Relaxed surfaces of Zr2GeAsTe2 (P-4m2)

Miller indices refer to the conventional cell with roughly a = 3.9 Å, c = 8.8 Å. A slab's termination, or an adsorbate's site, needn't be the most stable one. Unless it was free, the lattice is the bulk crystal's, which may come from another functional.

A (001) slab (2 As, 2 Ge, 4 Te and 4 Zr atoms), relaxed in PBEsol:
12
Lattice="3.8707 0 0 0 3.8707 0 0 0 29.9491" pbc="T T F"
Te 0 1.935 7.376
Zr 1.935 0 8.639
Ge 0 0 10.685
As 1.935 1.935 10.689
Zr 0 1.935 12.772
Te 1.935 0 13.925
Te 0 1.935 16.024
Zr 1.935 0 17.177
Ge 0 0 19.264
As 1.935 1.935 19.26
Zr 0 1.935 21.31
Te 1.935 0 22.574

A (111) slab (5 As, 5 Ge, 10 Te and 10 Zr atoms), relaxed in PBEsol:
30
Lattice="5.4739 0 0 2.737 8.9397 0 0 0 26.7564" pbc="T T F"
Te 4.1 2.539 7.635
Zr 1.375 1.497 7.867
Ge 5.481 8.063 8.09
As 2.723 8.103 8.16
Te 6.845 4.639 8.324
Zr 4.108 5.652 8.869
Zr 4.099 0.74 10.138
Te 1.366 1.841 10.576
Ge 2.747 7.289 10.718
As 5.462 7.28 10.723
Te 4.1 3.769 11.06
Zr 6.838 4.875 11.375
Zr 4.119 8.802 12.741
Te 4.114 0.942 13.066
As 2.725 6.426 13.378
Ge 5.493 6.426 13.378
Te 1.377 2.97 13.691
Zr 4.119 4.049 14.016
Zr 6.838 7.977 15.381
Te 1.363 0.143 15.697
Ge 2.747 5.563 16.039
As 5.462 5.572 16.033
Te 4.103 2.071 16.18
Zr 1.362 3.172 16.619
Zr 4.108 7.2 17.887
Te 6.845 8.213 18.432
As 2.723 4.749 18.597
Ge 5.481 4.789 18.666
Zr 4.112 2.415 18.89
Te 1.363 1.373 19.121

A (101) slab (4 As, 4 Ge, 8 Te and 8 Zr atoms), relaxed in PBEsol with the first 10 atoms held:
24
Lattice="3.8707 0 0 0 9.3493 0 0 0 28.1895" pbc="T T F"
Ge 0 6.144 11.452
Zr 1.935 8.034 12.312
Zr 0 3.453 12.354
As 1.935 5.343 13.214
Te 1.935 1.611 13.643
Te 0 8.274 14.547
Ge 0 4.542 14.976
Zr 1.935 6.432 15.835
Zr 0 1.851 15.878
As 1.935 3.741 16.737
Te 0 2.173 7.418
Ge 0 7.649 7.881
Zr 1.935 0.402 8.799
Zr 0 5.014 8.94
As 1.935 7.002 9.597
Te 1.935 3.207 10.12
Te 0 0.53 11.01
Te 1.935 9.334 17.157
Te 0 6.664 18.083
Ge 0 2.852 18.6
Zr 1.935 4.831 19.237
Zr 0 0.126 19.378
As 1.935 2.171 20.237
Te 1.935 7.732 20.773

A (110) slab (10 As, 10 Ge, 20 Te and 20 Zr atoms), relaxed in PBEsol with the first 16 atoms held:
60
Lattice="8.5105 0 0 0 10.9479 0 0 0 28.6848" pbc="T T F"
Ge 0 0 12.974
As 0 2.737 12.974
Ge 0 5.474 12.974
As 0 8.211 12.974
Te 3.219 1.368 14.342
Zr 6.434 1.368 14.342
Zr 2.076 4.105 14.342
Te 5.291 4.105 14.342
Te 3.219 6.842 14.342
Zr 6.434 6.842 14.342
Zr 2.076 9.579 14.342
Te 5.291 9.579 14.342
As 0 0 15.711
Ge 0 2.737 15.711
As 0 5.474 15.711
Ge 0 8.211 15.711
As 8.418 8.318 7.72
Ge 8.4 10.838 7.712
Te 5.406 4.114 8.638
Te 3.131 1.393 8.689
Te 3.171 6.823 8.711
Te 5.214 9.587 8.733
Zr 6.379 6.906 9.049
Zr 2.064 9.57 9.024
Zr 6.341 1.339 9.064
Zr 2.234 4.108 9.175
Ge 0.002 2.758 9.964
As 0.009 5.45 10.127
As 8.488 0.031 10.272
Ge 8.5 8.19 10.254
Zr 2.087 1.377 11.591
Te 5.238 1.379 11.642
Zr 6.438 4.102 11.567
Zr 2.097 6.835 11.596
Te 5.253 6.841 11.635
Te 3.244 9.58 11.626
Zr 6.388 9.59 11.6
Te 3.308 4.106 11.677
Te 3.277 4.112 17.044
Te 5.203 6.839 17.008
Zr 2.122 1.372 17.083
Te 5.267 1.367 17.056
Zr 6.421 4.11 17.091
Zr 2.073 6.839 17.118
Te 3.255 9.575 17.051
Zr 6.416 9.569 17.092
As 0.024 2.762 18.41
Ge 0.009 10.92 18.435
As 8.503 8.182 18.567
Ge 8.509 5.49 18.707
Zr 6.278 6.847 19.508
Zr 2.169 4.076 19.622
Zr 2.132 9.642 19.637
Zr 6.446 1.351 19.661
Te 3.298 1.376 19.951
Te 5.381 4.128 19.993
Te 3.104 6.847 20.045
Te 5.339 9.558 19.978
As 0.094 0.101 20.969
Ge 0.105 2.624 20.966

A (212) slab (7 As, 7 Ge, 14 Te and 14 Zr atoms), relaxed in PBEsol with the first 16 atoms held:
42
Lattice="8.6551 0 0 1.731 9.1877 0 0 0 26.2029" pbc="T T F"
Zr 5.193 0.36 11.078
Ge 3.462 2.609 11.097
As 6.059 2.935 11.899
Zr 4.328 5.184 11.918
Te 6.924 6.569 12.289
Te 9.521 8.815 12.31
Zr 1.731 1.012 12.681
Ge 8.655 3.261 12.701
As 2.597 3.587 13.502
Zr 9.521 5.837 13.522
Te 4.328 0.279 13.914
Te 3.462 7.222 13.893
Zr 6.924 1.664 14.285
Ge 5.193 3.914 14.304
As 7.79 4.24 15.106
Zr 6.059 6.489 15.125
Te 2.618 6.923 7.428
Ge 1.752 1.445 7.956
Zr 5.046 8.274 8.214
As 4.275 1.626 8.657
Zr 2.692 3.977 8.833
Te 7.8 7.591 8.899
Te 5.281 5.237 8.983
Ge 6.971 2.027 9.405
Zr 1.752 8.897 9.547
As 0.855 2.312 10.253
Zr 7.774 4.584 10.371
Te 1.713 5.953 10.674
Te 4.304 8.133 10.834
Te 8.676 7.903 15.368
Te 0.884 0.898 15.534
Zr 3.491 2.266 15.818
Ge 1.771 4.545 15.977
As 4.316 4.856 16.71
Zr 2.586 7.139 16.669
Te 5.971 1.611 17.213
Te 5.185 8.457 17.306
Zr 8.554 2.907 17.371
Ge 6.939 5.2 17.611
Zr 7.916 7.764 17.985
As 9.477 5.476 18.205
Te 10.365 9.106 18.776

A (113) slab (6 As, 6 Ge, 12 Te and 12 Zr atoms), relaxed in PBEsol:
36
Lattice="5.4739 0 0 2.737 11.8257 0 0 0 27.3492" pbc="T T F"
Te 1.363 2.906 7.589
Zr 4.108 3.679 8.495
Ge 5.538 6.11 8.738
As 2.69 6.11 8.806
Te 4.098 0.948 9.391
Zr 4.109 8.311 9.464
Te 6.836 9.27 9.694
Zr 1.362 1.863 10.278
Ge 2.749 4.284 10.808
As 5.451 4.282 10.799
Te 4.104 10.903 11.237
Zr 6.84 6.683 11.283
Te 4.106 7.467 12.072
Zr 6.844 11.721 12.158
As 2.76 2.347 12.72
Ge 5.47 2.346 12.721
Zr 4.113 4.773 13.257
Te 6.847 9.011 13.296
Te 1.373 5.562 14.053
Zr 4.113 9.8 14.093
Ge 2.733 0.401 14.628
As 5.497 0.4 14.629
Zr 1.37 2.852 15.191
Te 4.106 7.107 15.277
Te 4.104 3.67 16.112
Zr 6.84 7.89 16.066
Ge 2.749 10.289 16.541
As 5.451 10.291 16.55
Zr 4.099 0.884 17.071
Te 1.362 5.303 17.656
Zr 4.109 6.263 17.885
Te 1.361 1.799 17.958
As 2.69 8.463 18.544
Ge 5.538 8.463 18.611
Zr 4.108 10.894 18.854
Te 6.836 11.667 19.76

A (313) slab (10 As, 10 Ge, 20 Te and 20 Zr atoms), relaxed in PBEsol with the first 22 atoms held:
60
Lattice="9.3493 0 0 -1.6025 12.1347 0 0 0 27.0594" pbc="T T F"
Zr 8.034 4.148 11.543
Te 1.611 8.238 11.692
Te -1.076 10.352 11.995
Zr 3.453 2.308 12.145
As 5.343 4.41 12.406
Ge 4.542 10.477 12.406
Zr 8.034 0.444 12.666
Te 1.611 4.534 12.816
Te 8.274 6.648 13.119
Zr 1.851 10.739 13.269
As 5.343 0.706 13.53
Ge 4.542 6.773 13.53
Zr 6.432 8.874 13.79
Te 1.611 0.83 13.94
Te 8.274 2.945 14.243
Zr 1.851 7.035 14.393
Ge 4.542 3.069 14.654
As 3.741 9.136 14.654
Zr 6.432 5.171 14.914
Te 0.009 9.261 15.064
Te 6.671 11.375 15.367
Zr 1.851 3.331 15.517
Te 2.104 0.921 7.436
Ge 7.647 0.978 7.985
Zr 0.322 2.934 8.494
Te 0.511 9.305 8.539
Zr 4.972 1.331 8.909
As 6.99 3.324 8.984
Ge 6.005 9.463 9.007
Te 3.248 3.61 9.367
Zr -1.242 11.542 9.362
Te 0.478 5.647 9.556
Zr 3.379 9.767 10.003
Ge 6.089 5.799 10.07
As 5.368 11.785 10.11
Zr 8.06 7.883 10.447
Te 1.586 11.952 10.569
Te 0.571 1.879 10.995
Zr 3.419 5.986 11.069
As 5.343 8.122 11.212
Ge 6.159 2.072 11.288
As 3.735 5.4 15.769
Ge 2.921 11.517 15.87
Zr 6.461 1.495 15.983
Te -0.038 5.594 16.062
Te 6.685 7.665 16.497
Zr 0.224 11.742 16.606
As 3.759 1.707 16.912
Ge 2.894 7.831 16.968
Zr 4.874 9.859 17.041
Te 0.053 1.83 17.505
Te 6.64 3.865 17.685
Zr 0.165 8.066 17.713
As 2.213 10.139 17.984
Ge 2.924 4.11 18.144
Zr 4.878 6.129 18.155
Te 7.783 10.312 18.521
Zr 0.216 4.522 18.558
As 2.175 6.453 19.033
Te 7.777 6.554 19.624

A (211) slab (7 As, 7 Ge, 14 Te and 14 Zr atoms), relaxed in PBEsol with the first 14 atoms held:
42
Lattice="8.6551 0 0 -3.462 8.6847 0 0 0 26.4388" pbc="T T F"
Zr -0.866 3.415 11.533
Zr 1.731 7.858 11.513
Ge 3.462 1.38 11.947
Te 1.731 4.707 12.154
Te 4.328 6.91 12.589
As 6.059 1.553 12.795
Zr 4.328 3.76 13.23
Zr -1.731 8.203 13.209
Ge 0 1.725 13.643
Te -1.731 5.052 13.85
Te 0.866 7.255 14.285
As 2.597 1.898 14.492
Zr 0.866 4.105 14.926
Zr 3.462 8.548 14.905
Te 6.105 5.863 7.413
As 7.824 0.646 7.895
Zr 6.242 2.826 8.368
Zr -0.165 7.13 8.44
Ge 1.682 0.787 8.475
Te 0.126 4.058 8.662
Te 2.589 6.279 9.022
As 4.361 0.908 9.255
Zr 5.171 7.478 9.822
Zr 2.586 3.103 9.917
Ge 6.923 1.004 10.241
Te 5.178 4.418 10.462
Te -0.887 6.523 10.995
As 0.884 1.196 11.082
Ge 5.17 2.098 15.374
Te 3.471 5.448 15.435
Te -2.571 7.54 15.96
As -0.867 2.25 16.183
Zr 3.453 0.2 16.514
Zr 6.062 4.489 16.615
Ge 1.649 2.423 17.393
Te 0.002 5.671 17.422
Te 2.462 7.953 17.768
As 4.32 2.557 17.882
Zr 2.748 4.876 17.999
Zr -0.134 0.428 18.06
Ge 6.952 2.673 18.555
Te 5.156 6.089 19.032

A (312) slab (9 As, 9 Ge, 18 Te and 18 Zr atoms), relaxed in PBEsol with the first 20 atoms held:
54
Lattice="10.1189 0 0 4.1965 10.7119 0 0 0 26.1596" pbc="T T F"
Te 3.71 8.345 11.029
Te 4.928 2.026 11.602
As 10.119 4.196 11.903
Zr 11.125 6.85 11.918
Zr 6.152 6.898 11.889
Ge 7.158 9.552 11.903
Te 8.152 1.01 12.205
Te 3.448 5.403 12.778
Ge 1.481 2.217 13.08
As 8.638 7.573 13.08
Zr 9.644 10.227 13.094
Zr 4.671 10.275 13.066
Te 6.671 4.388 13.382
Te 12.086 8.78 13.954
Zr 9.113 2.94 14.242
As 2.961 0.239 14.256
Zr 3.967 2.893 14.27
Ge 10.119 5.595 14.256
Te 5.19 7.765 14.558
Te 6.409 1.445 15.131
Te 12.39 8.896 7.423
Ge 5.793 10.228 8.406
As 8.754 4.851 8.547
Te 6.638 1.577 8.576
Zr 9.807 7.357 8.645
Zr 4.562 7.602 8.578
Te 12.176 5.873 9.145
As 7.163 8.144 9.32
Ge 10.182 2.859 9.421
Zr 9.05 0.165 9.568
Zr 4.043 0.056 9.693
Te 5.226 4.967 9.667
Te 10.666 9.374 10.441
As 1.489 0.829 10.686
Zr 7.579 3.491 10.69
Ge 8.609 6.137 10.735
Zr 2.505 3.503 10.793
As 1.485 3.631 15.408
Zr 7.624 6.292 15.351
Zr 2.533 6.309 15.453
Ge 8.658 8.954 15.535
Te 9.563 0.395 15.694
Te 4.881 4.827 16.501
Zr 6.101 9.781 16.463
As 10.122 6.962 16.649
Zr 11.186 9.637 16.61
Ge 2.956 1.763 16.969
Te 8.103 3.941 17.001
Zr 10.423 2.35 17.513
Zr 5.575 2.217 17.578
Ge 11.551 4.892 17.637
Te 3.466 8.211 17.571
As 8.534 10.38 17.723
Te 7.848 0.871 18.747

A (304) slab (10 As, 10 Ge, 20 Te and 20 Zr atoms), relaxed in PBEsol with the first 24 atoms held:
60
Lattice="3.8707 0 0 0 29.8591 0 0 0 26.5838" pbc="T T F"
Te 1.935 11.801 11.347
As 1.935 15.557 11.361
Zr 0 23.066 11.388
Ge 0 5.27 11.913
Te 0 9.026 11.927
Zr 1.935 27.62 11.886
Zr 0 2.491 12.491
Te 1.935 21.085 12.45
As 1.935 24.842 12.464
Zr 1.935 7.045 12.989
Ge 0 14.554 13.016
Te 0 18.31 13.031
Te 1.935 0.51 13.553
As 1.935 4.266 13.568
Zr 0 11.775 13.594
Zr 1.935 16.329 14.093
Ge 0 23.838 14.119
Te 0 27.594 14.134
Te 1.935 9.794 14.656
As 1.935 13.55 14.671
Zr 0 21.059 14.698
Ge 0 3.263 15.223
Te 0 7.019 15.237
Zr 1.935 25.613 15.196
Te 0 1.932 7.418
Ge 0 27.908 7.476
Zr 0 25.251 8.355
Te 0 11.093 8.535
Zr 1.935 0.023 8.597
Ge 0 7.214 8.558
Te 1.935 23.199 9.038
As 1.935 27.099 9.103
Zr 0 4.475 9.278
Te 0 20.121 9.575
Zr 1.935 9.181 9.711
Ge 0 16.401 9.703
As 1.935 6.361 10.176
Te 1.935 2.559 10.253
Zr 0 13.693 10.392
Zr 1.935 18.355 10.825
Te 0 29.66 10.818
Ge 0 25.878 10.904
Te 1.935 19.013 15.749
As 1.935 22.8 15.666
Zr 0 0.474 15.767
Zr 1.935 5.109 16.18
Te 0 16.248 16.329
Ge 0 12.432 16.423
As 1.935 2.396 16.805
Zr 0 9.637 16.877
Te 1.935 28.582 17.027
Zr 1.935 14.316 17.3
Ge 0 21.533 17.509
Te 0 25.479 17.555
As 1.935 11.564 17.964
Zr 0 18.78 17.973
Te 1.935 7.742 18.06
Zr 1.935 23.4 18.186
As 1.935 20.707 19.058
Te 1.935 16.886 19.167
